Relaxed point defects in Bi2CuO4 (P4/ncc)

Each is one defect in a periodic cell, named by the atoms that it adds and removes. Nearby atoms may have rearranged, and its site needn't be the most stable one. Unless it was free, the lattice is the bulk crystal's, which may come from another functional.

One O vacancy (Bi24Cu12O47, net moment 0.3 μB), relaxed in PBEsol:
83
Lattice="0 8.3777 5.8864 8.3777 0 5.8864 16.7553 16.7553 5.8864" pbc="T T T"
O 5.427 4.577 2.41
Cu 6.27 6.297 2.502
O 3.812 1.25 3.449
O 2.926 3.807 3.47
Bi 4.87 3.488 4.41
Bi 3.482 7.663 4.369
Bi 7.649 9.092 4.415
O 4.541 5.443 5.327
O 5.418 8.015 5.317
O 7.1 4.561 5.387
Cu 6.267 6.296 5.432
O 7.985 7.161 5.359
O 12.959 13.839 5.351
Cu 14.7 14.681 5.444
Cu 10.459 10.5 6.337
O 9.516 3.558 6.367
O 2.874 8.691 6.414
O 11.279 8.756 6.434
O 8.721 9.653 6.436
O 12.197 11.332 6.415
O 9.614 12.229 6.432
Bi 11.892 4.819 7.308
Bi 9.11 7.723 7.328
Bi 4.823 9.101 7.324
Bi 13.247 9.079 7.341
Bi 7.589 3.515 7.381
Bi 7.659 11.893 7.353
Bi 16.092 11.931 7.354
Bi 11.91 13.286 7.371
Bi 17.478 15.888 7.479
O 8.018 5.425 8.234
O 12.908 7.122 8.247
O 15.554 16.488 8.227
O 15.482 8.028 8.305
O 13.857 12.953 8.263
O 8.005 13.817 8.343
O 16.456 13.947 8.259
O 12.91 15.543 8.291
Cu 6.298 6.309 8.4
O 7.167 8.064 8.425
Cu 14.657 14.723 8.382
Cu 18.836 18.83 9.25
O 9.67 8.739 9.349
Cu 10.491 10.477 9.277
O 8.74 11.301 9.321
O 12.214 9.628 9.361
O 17.129 11.39 9.371
O 11.327 12.204 9.369
O 18.01 17.095 9.435
O 9.601 17.171 9.37
O 12.181 18.033 9.365
O 17.109 19.684 9.365
Bi 7.728 9.026 10.295
Bi 13.288 11.861 10.293
Bi 9.059 13.196 10.321
Bi 11.852 16.071 10.276
Bi 20.283 16.054 10.295
Bi 16.055 17.489 10.309
Bi 13.265 20.261 10.321
Bi 17.489 21.621 10.274
Bi 17.491 13.294 10.357
O 15.515 12.973 11.226
O 12.937 13.822 11.207
O 16.366 15.54 11.247
O 13.789 16.404 11.209
O 22.245 16.433 11.19
O 15.538 21.332 11.212
Cu 14.649 14.685 11.301
O 16.463 23.915 11.332
Cu 10.368 10.31 12.217
Cu 18.853 18.868 12.208
O 12.317 11.299 12.293
O 19.691 17.13 12.288
O 17.098 18.056 12.333
O 20.595 19.701 12.312
O 18.036 20.622 12.283
Bi 21.616 17.484 13.234
Bi 20.268 21.659 13.243
Bi 17.433 16.102 13.253
O 22.229 21.312 14.159
O 21.315 23.881 14.159
Cu 18.84 18.891 15.173
O 19.707 20.612 15.267
